Relaxed point defects in Mg2C (Fm-3m)

Each is one defect in a periodic cell, named by the atoms that it adds and removes. Nearby atoms may have rearranged, and its site needn't be the most stable one. Unless it was free, the lattice is the bulk crystal's, which may come from another functional.

One interstitial Si atom (C20Mg40Si, charge +2), loosely relaxed in r2SCAN:
61
Lattice="-2.7109 5.4218 8.1327 8.1327 5.4218 2.7109 -8.1327 5.4218 -2.7109" pbc="T T T"
Mg -4.059 3.972 -1.335
Mg -6.579 6.742 -0.915
C -2.816 2.645 0.025
C -2.717 8.117 -0.036
C -5.362 5.351 0.077
Mg -1.369 6.713 1.211
Mg -1.364 3.985 1.325
Mg -4.054 6.751 1.342
Mg 1.31 6.863 1.321
Mg 1.39 9.531 1.34
Mg -4.061 4.029 1.37
Mg 4.024 4.018 1.387
Mg 1.302 4.201 1.408
Mg -1.393 9.42 1.39
Mg -4.075 9.467 1.374
Mg 3.99 6.709 1.454
Mg -6.741 6.675 1.627
C -2.707 5.365 2.664
C 2.68 5.369 2.725
C -5.406 8.08 2.744
C -0.011 8.148 2.658
C -2.71 10.81 2.72
C 0.026 2.651 2.76
Mg -1.425 6.796 3.811
Mg -1.348 4.074 4.045
Mg -4.102 6.706 4.008
Mg 1.296 6.691 4.028
Mg 1.374 9.405 4.048
Mg -9.445 9.465 4.031
Mg 1.378 3.978 4.087
Mg 3.973 6.747 4.097
Mg 6.647 6.717 4.12
Mg -6.752 9.399 4.075
Mg -4.053 9.438 4.077
Mg -1.338 9.487 4.062
Mg -4.015 12.154 4.058
Mg -1.315 12.18 4.094
C -2.703 8.071 5.342
C 0.071 5.33 5.358
C 2.68 8.073 5.449
C -5.397 10.782 5.425
C -2.697 13.561 5.42
C -0.006 10.791 5.467
Mg -1.187 6.674 6.37
Mg 1.456 6.643 6.729
Mg -4.188 6.757 6.698
Mg 1.344 9.428 6.748
Mg -1.382 9.579 6.744
Mg -4.018 12.183 6.717
Mg 4.061 9.432 6.774
Mg -4.048 9.454 6.813
Mg -6.685 12.076 6.765
Mg -1.356 12.234 6.783
Mg 1.329 12.132 6.931
C -2.612 5.648 8.111
Si -2.327 7.669 8.145
C -0.262 8.027 8.142
C 2.671 10.781 8.149
C -2.706 10.927 8.102
C -0.017 13.554 8.14
Mg 4.025 9.46 9.454

One interstitial Si atom (C20Mg40Si, charge +4), loosely relaxed in r2SCAN:
61
Lattice="-2.7109 5.4218 8.1327 8.1327 5.4218 2.7109 -8.1327 5.4218 -2.7109" pbc="T T T"
Mg -6.76 6.876 -1.373
C -5.631 5.287 -0.208
C -2.8 2.701 -0.042
C -2.771 8.139 -0.01
C 0.122 10.789 0.123
Mg -4.26 6.547 1.232
Mg 1.176 6.786 1.218
Mg 1.365 4.133 1.271
Mg -1.244 4.233 1.35
Mg -1.526 6.899 1.346
Mg -6.995 6.969 1.295
Mg -1.346 9.623 1.333
Si 1.286 9.648 1.275
Mg 4.004 4.225 1.461
Mg -3.981 9.205 1.497
Mg -3.811 3.854 1.598
C 0.238 8.414 2.515
C 0.005 2.793 2.62
C 2.605 5.638 2.611
C -5.52 8.088 2.649
C -2.744 5.462 2.672
Mg 2.703 8.172 2.71
C -2.722 10.794 2.696
Mg -1.286 3.906 4.037
Mg 1.417 4.203 3.989
Mg -4.111 7.01 3.993
Mg -6.843 9.362 4.02
Mg -1.356 9.373 4.009
Mg -9.567 9.622 4.02
Mg 4.069 6.471 4.058
Mg 1.128 6.827 4.083
Mg 6.765 6.923 4.09
Mg -4.069 9.715 4.132
Mg -1.51 12.057 4.078
Mg -1.587 6.541 4.209
Mg 1.314 9.726 4.168
C 2.658 8.135 5.271
C -0.057 5.429 5.385
C -2.707 8.118 5.411
C -5.432 10.915 5.373
C -0.062 10.917 5.393
C -2.736 13.6 5.399
Mg 1.466 11.943 6.547
Mg -6.719 12.418 6.63
Mg 1.344 6.624 6.702
Mg -4.023 6.656 6.745
Mg 3.977 6.995 6.747
Mg -1.335 9.624 6.726
Mg -6.708 9.744 6.705
Mg -4.033 12.07 6.744
Mg -1.341 12.329 6.726
Mg -1.301 6.923 6.805
Mg -4.037 9.379 6.798
Mg 1.41 9.309 6.869
Mg 4.15 9.737 6.887
C -0.012 8.187 8.124
C -2.726 10.872 8.079
C 2.702 10.87 8.122
C -0.211 13.841 8.357
Mg 1.426 12.277 9.277
Mg 3.975 9.316 9.477

One interstitial Si atom (C20Mg40Si), loosely relaxed in r2SCAN:
61
Lattice="-2.7109 5.4218 8.1327 8.1327 5.4218 2.7109 -8.1327 5.4218 -2.7109" pbc="T T T"
Mg -4.025 4.074 -1.329
Mg -4.028 6.769 -1.331
Mg -6.691 6.888 -1.233
C -2.743 2.752 0.027
C -5.419 5.42 0.04
C -2.744 8.089 0.028
C -0.002 5.42 0.065
Mg -4.078 4.066 1.39
Mg -1.373 4.096 1.382
Mg 1.314 4.093 1.394
Mg 4.006 4.071 1.397
Mg -1.372 6.749 1.388
Mg 1.315 6.748 1.394
Mg -6.775 6.772 1.434
Mg -4.078 6.776 1.391
Mg 4.008 6.772 1.397
Mg -4.116 9.489 1.375
Mg -1.452 9.376 1.461
Mg 1.444 9.374 1.473
C -2.726 5.423 2.728
C 2.683 5.421 2.739
C -2.715 10.845 2.687
C -0.012 2.737 2.782
C -5.409 8.126 2.752
C -0.012 8.106 2.784
Mg -9.378 9.322 3.98
Mg -1.399 4.083 4.118
Mg 1.327 4.063 4.107
Mg -4.03 6.76 4.117
Mg -1.404 6.76 4.126
Mg 1.324 6.775 4.106
Mg 4.012 6.773 4.09
Mg -6.706 9.49 4.107
Mg -4.019 9.509 4.083
Mg -1.33 9.512 4.125
Mg 1.356 9.488 4.144
Mg -4.019 12.179 4.086
Mg -1.332 12.174 4.126
Mg 6.677 6.888 4.17
C 0.104 5.418 5.44
C -2.694 8.343 5.423
C -2.695 13.345 5.426
C 2.725 8.136 5.462
C -5.427 10.843 5.456
C 0.046 10.844 5.458
C -2.717 5.424 6.186
Mg -1.242 6.943 6.693
Mg -4.168 6.951 6.697
Mg 1.428 6.77 6.816
Mg -1.351 9.544 6.816
Mg 1.37 9.486 6.817
Mg 4.106 9.505 6.827
Mg -4.027 9.55 6.788
Mg -4.029 12.138 6.794
Mg -1.354 12.142 6.815
Mg 1.369 12.198 6.82
Si -2.707 5.422 8.08
C 0.023 8.162 8.164
C 2.622 10.839 8.172
C 0.025 13.522 8.163
Mg 3.962 9.316 9.407

One interstitial Si atom (C20Mg40Si, charge -2), loosely relaxed in r2SCAN:
61
Lattice="-2.7109 5.4218 8.1327 8.1327 5.4218 2.7109 -8.1327 5.4218 -2.7109" pbc="T T T"
Mg -4.031 4.07 -1.317
Mg -4.035 6.773 -1.321
Mg -6.695 6.851 -1.257
C -2.748 2.752 0.03
C -2.751 8.087 0.03
C -5.405 5.42 0.077
C -0.004 5.42 0.085
Mg -4.076 4.071 1.408
Mg -1.37 4.085 1.418
Mg 1.319 4.082 1.393
Mg 3.996 4.085 1.354
Mg -6.775 6.773 1.419
Mg -4.075 6.771 1.406
Mg -1.37 6.759 1.424
Mg 1.321 6.759 1.392
Mg 3.998 6.759 1.357
Mg -1.454 9.409 1.425
Mg 1.439 9.411 1.449
Mg -4.111 9.489 1.359
C -2.713 5.422 2.743
C 2.689 5.421 2.718
C -5.396 8.115 2.749
C -2.759 10.846 2.681
C -0.012 2.731 2.792
C -0.013 8.113 2.793
Mg -9.348 9.404 4.001
Mg 1.35 4.072 4.113
Mg 1.344 6.767 4.11
Mg 4.016 6.774 4.075
Mg 6.674 6.852 4.135
Mg -6.685 9.498 4.096
Mg -4.017 9.514 4.084
Mg -1.34 9.509 4.114
Mg 1.358 9.488 4.127
Mg -4.017 12.177 4.088
Mg -1.342 12.176 4.115
Mg -1.404 4.108 4.192
Mg -4.039 6.739 4.153
Mg -1.414 6.733 4.203
C 0.244 5.419 5.437
C -2.705 8.354 5.425
C 0.028 10.844 5.43
C -2.703 13.334 5.429
C 2.737 8.149 5.461
C -5.433 10.844 5.487
C -2.685 5.424 6.12
Mg -4.169 6.868 6.683
Mg -1.209 6.855 6.716
Mg 1.451 6.766 6.804
Mg -4.037 9.533 6.803
Mg -1.365 9.521 6.805
Mg 1.35 9.495 6.808
Mg -4.04 12.156 6.809
Mg -1.367 12.159 6.804
Mg 1.345 12.191 6.812
Mg 4.1 9.531 6.867
Si -2.704 5.421 8.07
C 2.497 10.842 8.119
C 0.02 8.158 8.159
C 0.022 13.525 8.161
Mg 3.962 9.4 9.394

One interstitial Si atom (C20Mg40Si, charge -1, atomic moments summing to 0.5 μB), loosely relaxed in r2SCAN:
61
Lattice="-2.7109 5.4218 8.1327 8.1327 5.4218 2.7109 -8.1327 5.4218 -2.7109" pbc="T T T"
Mg -4.03 4.071 -1.324
Mg -4.032 6.772 -1.326
Mg -6.693 6.873 -1.246
C -2.747 2.753 0.026
C -2.748 8.088 0.027
C -5.418 5.42 0.058
C -0.002 5.42 0.076
Mg -4.079 4.07 1.396
Mg -1.372 4.09 1.397
Mg 1.321 4.09 1.394
Mg 4.01 4.08 1.378
Mg -6.779 6.775 1.427
Mg -4.079 6.773 1.395
Mg -1.372 6.752 1.4
Mg 1.322 6.752 1.394
Mg 4.012 6.764 1.379
Mg -1.452 9.392 1.442
Mg -4.11 9.489 1.369
Mg 1.441 9.389 1.461
C -2.719 5.422 2.733
C 2.689 5.422 2.731
C -5.404 8.124 2.75
C -2.739 10.845 2.683
C -0.013 2.736 2.788
C -0.013 8.108 2.789
Mg -9.376 9.346 3.996
Mg -1.397 4.093 4.149
Mg 1.336 4.07 4.11
Mg -4.029 6.753 4.13
Mg 1.333 6.77 4.109
Mg 4.02 6.775 4.084
Mg -6.706 9.492 4.101
Mg -4.021 9.512 4.084
Mg -1.339 9.51 4.12
Mg 1.354 9.486 4.137
Mg -4.022 12.176 4.085
Mg -1.342 12.175 4.12
Mg -1.402 6.75 4.154
Mg 6.676 6.872 4.153
C 0.151 5.419 5.435
C -2.701 8.355 5.427
C 0.037 10.844 5.448
C -2.7 13.331 5.429
C 2.73 8.139 5.461
C -5.435 10.844 5.469
C -2.695 5.423 6.154
Mg -4.16 6.915 6.696
Mg -1.241 6.916 6.709
Mg 1.428 6.769 6.811
Mg -4.033 9.543 6.795
Mg -1.357 9.538 6.81
Mg 1.367 9.492 6.815
Mg 4.108 9.514 6.843
Mg -4.034 12.144 6.799
Mg -1.359 12.147 6.809
Mg 1.365 12.192 6.818
Si -2.702 5.419 8.087
C 2.58 10.841 8.144
C 0.026 8.167 8.162
C 0.028 13.518 8.163
Mg 3.972 9.35 9.407

One interstitial Si atom (C20Mg40Si, charge +3, atomic moments summing to 0.5 μB), loosely relaxed in r2SCAN:
61
Lattice="-2.7109 5.4218 8.1327 8.1327 5.4218 2.7109 -8.1327 5.4218 -2.7109" pbc="T T T"
Mg -4.066 3.978 -1.337
Mg -6.569 6.73 -0.905
C -2.772 2.649 0.019
C -2.714 8.117 -0.041
C -5.357 5.339 0.08
Mg -1.369 6.72 1.213
Mg -1.383 4.015 1.327
Mg -4.044 6.749 1.349
Mg 1.316 6.86 1.33
Mg 1.382 9.528 1.344
Mg -4.065 4.032 1.374
Mg 4.028 4.029 1.395
Mg 1.313 4.214 1.411
Mg 3.989 6.713 1.447
Mg -1.406 9.422 1.393
Mg -4.078 9.463 1.377
Mg -6.713 6.652 1.633
C 0.012 2.667 2.675
C -2.711 5.376 2.672
C 2.686 5.378 2.725
C -5.405 8.076 2.747
C -0.019 8.144 2.652
C -2.713 10.799 2.727
Mg -1.412 6.786 3.814
Mg -1.362 4.075 4.041
Mg -4.102 6.697 4.02
Mg 1.302 6.685 4.031
Mg 1.37 9.392 4.042
Mg -9.441 9.457 4.022
Mg 1.382 3.972 4.08
Mg 3.975 6.739 4.103
Mg 6.639 6.717 4.135
Mg -6.754 9.406 4.071
Mg -4.062 9.438 4.077
Mg -1.331 9.49 4.056
Mg -4.014 12.153 4.058
Mg -1.31 12.181 4.091
C 0.067 5.316 5.348
C -2.703 8.08 5.409
C 2.682 8.077 5.446
C -5.406 10.794 5.422
C -2.689 13.557 5.424
C -0.002 10.804 5.458
Mg -1.183 6.664 6.369
Mg 1.465 6.644 6.72
Mg -4.193 6.748 6.696
Mg 1.35 9.45 6.734
Mg -1.376 9.585 6.731
Mg -4.016 12.176 6.712
Mg 4.062 9.426 6.773
Mg -4.073 9.465 6.8
Mg -6.669 12.074 6.784
Mg -1.346 12.229 6.784
Mg 1.331 12.15 6.933
C -2.619 5.693 8.121
C -0.328 8.035 8.146
C 2.665 10.773 8.149
C -2.712 10.882 8.104
C -0.025 13.56 8.148
Si -2.3 7.643 8.16
Mg 4.016 9.448 9.441

One interstitial Si atom (C48Mg96Si, charge +1, atomic moments summing to 0.5 μB), loosely relaxed in r2SCAN:
145
Lattice="5.4218 -10.8435 -5.4218 -5.4218 -5.4218 -10.8435 2.7109 10.8435 -8.1327" pbc="T T T"
Mg 1.344 -9.485 -20.335
Mg 1.352 -6.771 -20.271
Mg 1.354 -4.065 -20.272
Mg 4.055 -4.065 -20.269
Mg 1.35 -1.349 -20.334
C 2.703 -5.416 -18.951
C -0.007 -2.723 -18.975
C 5.415 -2.714 -18.976
C 0.02 2.675 -18.977
Mg 1.328 -12.085 -17.636
Mg 1.341 -9.426 -17.621
Mg 1.345 -6.745 -17.589
Mg -1.364 -4.077 -17.628
Mg 1.344 -4.051 -17.59
Mg 4.06 -4.068 -17.589
Mg -1.359 -1.395 -17.62
Mg 4.054 -1.358 -17.636
Mg 1.35 -1.349 -17.624
Mg -1.362 1.279 -17.632
Mg 1.356 1.353 -17.624
Mg -1.247 3.924 -17.503
C -0.01 -10.788 -16.261
C 2.698 -8.117 -16.259
C -0.005 -5.41 -16.27
C 2.693 -2.711 -16.26
C -0.017 -0.009 -16.268
C 5.314 0 -16.297
C 2.699 2.712 -16.273
C -2.72 2.681 -16.236
Mg 6.638 -1.549 -15.033
Mg -1.361 -12.122 -14.921
Mg 1.343 -12.118 -14.921
Mg -1.365 -9.446 -14.911
Mg 1.347 -9.441 -14.909
Mg -1.359 -6.757 -14.924
Mg 1.346 -6.752 -14.895
Mg 4.055 -6.779 -14.898
Mg -1.363 -4.053 -14.922
Mg 1.348 -4.057 -14.895
Mg 4.058 -4.072 -14.898
Mg 1.308 -1.355 -14.913
Mg -1.384 -1.347 -14.911
Mg 3.982 -1.349 -14.915
Mg 3.982 1.349 -14.918
Mg -1.381 1.358 -14.907
Mg 1.308 1.357 -14.914
Mg 1.352 4.063 -14.913
Mg -1.367 4.072 -14.848
C 2.702 -10.834 -13.559
C 0.002 -8.118 -13.555
C -2.619 -5.418 -13.58
C -0.008 -2.703 -13.554
C 5.389 -2.745 -13.557
C -2.72 0.022 -13.556
C 2.669 0.001 -13.553
C -0.017 2.711 -13.552
C 2.695 5.408 -13.579
C -0.007 -13.52 -13.526
C 2.71 -5.419 -13.547
Mg -3.94 -6.964 -12.321
Mg -3.943 -3.878 -12.32
Mg 1.347 -12.191 -12.203
Mg -1.36 -9.488 -12.205
Mg 1.348 -9.485 -12.207
Mg 4.058 -9.491 -12.211
Mg -1.285 -6.765 -12.205
Mg 1.391 -6.777 -12.197
Mg 4.082 -6.781 -12.202
Mg -1.288 -4.069 -12.205
Mg 1.388 -4.065 -12.195
Mg 4.078 -4.074 -12.196
Mg 1.312 -1.356 -12.201
Mg 3.997 -1.356 -12.207
Mg -1.38 -1.348 -12.205
Mg 3.995 1.346 -12.21
Mg -1.383 1.357 -12.201
Mg 1.313 1.351 -12.199
Mg -1.366 4.064 -12.166
Mg 1.343 4.058 -12.205
Mg 4.05 4.062 -12.205
Mg 1.351 6.754 -12.214
Mg 6.654 -1.5 -12.081
Mg 6.654 1.501 -12.081
C -0.01 -10.841 -10.851
C 5.423 -5.418 -10.866
C 5.422 5.408 -10.851
C 2.703 7.97 -10.878
C 2.716 -8.132 -10.849
C 0.026 -5.419 -10.84
C -2.694 -2.673 -10.844
C 2.706 -2.711 -10.846
C -0.018 -0.003 -10.847
C 5.398 -0.004 -10.835
C 2.697 2.69 -10.847
C -0.019 5.395 -10.839
Mg 1.345 -9.483 -9.507
Mg 4.078 -9.504 -9.51
Mg -1.301 -6.773 -9.498
Mg 1.385 -6.774 -9.489
Mg 4.076 -6.763 -9.502
Mg -1.303 -4.07 -9.497
Mg 1.377 -4.067 -9.486
Mg 4.072 -4.068 -9.49
Mg -1.363 -1.351 -9.492
Mg 1.345 -1.368 -9.495
Mg 4.055 -1.37 -9.491
Mg 1.345 1.321 -9.493
Mg 4.055 1.328 -9.491
Mg -1.366 1.355 -9.494
Mg 1.343 4.002 -9.494
Mg 4.061 4.008 -9.493
Mg 1.36 6.659 -9.504
Mg 4.048 6.666 -9.505
Mg -3.961 -3.919 -9.37
C 5.415 -7.974 -8.165
C -2.705 -5.423 -8.126
C 2.705 -5.398 -8.138
C -0.006 -2.712 -8.139
C 5.415 -2.694 -8.131
C 2.704 -0.012 -8.139
C -0.005 2.692 -8.136
C 2.709 5.367 -8.132
Mg 3.924 -9.296 -6.9
Mg 1.342 -6.775 -6.784
Mg 4.067 -6.663 -6.791
Mg -1.362 -4.067 -6.781
Mg 1.342 -4.072 -6.786
Mg 4.051 -4.007 -6.779
Mg -1.364 -1.356 -6.788
Mg 1.346 -1.368 -6.787
Mg 4.058 -1.332 -6.783
Mg 1.347 1.332 -6.786
Mg 1.358 4.022 -6.785
Mg 1.361 6.699 -6.791
Si 5.415 -10.842 -5.442
C 2.674 -8.098 -5.425
C 2.701 -2.698 -5.428
C -0.009 -0.006 -5.439
C 2.701 2.699 -5.426
Mg 1.343 -4.083 -4.085
Mg -1.343 -1.345 -4.087
Mg 1.327 -1.343 -4.084
Mg 1.327 1.339 -4.081
Mg 1.345 4.08 -4.081
C -0.016 -0.002 -1.845
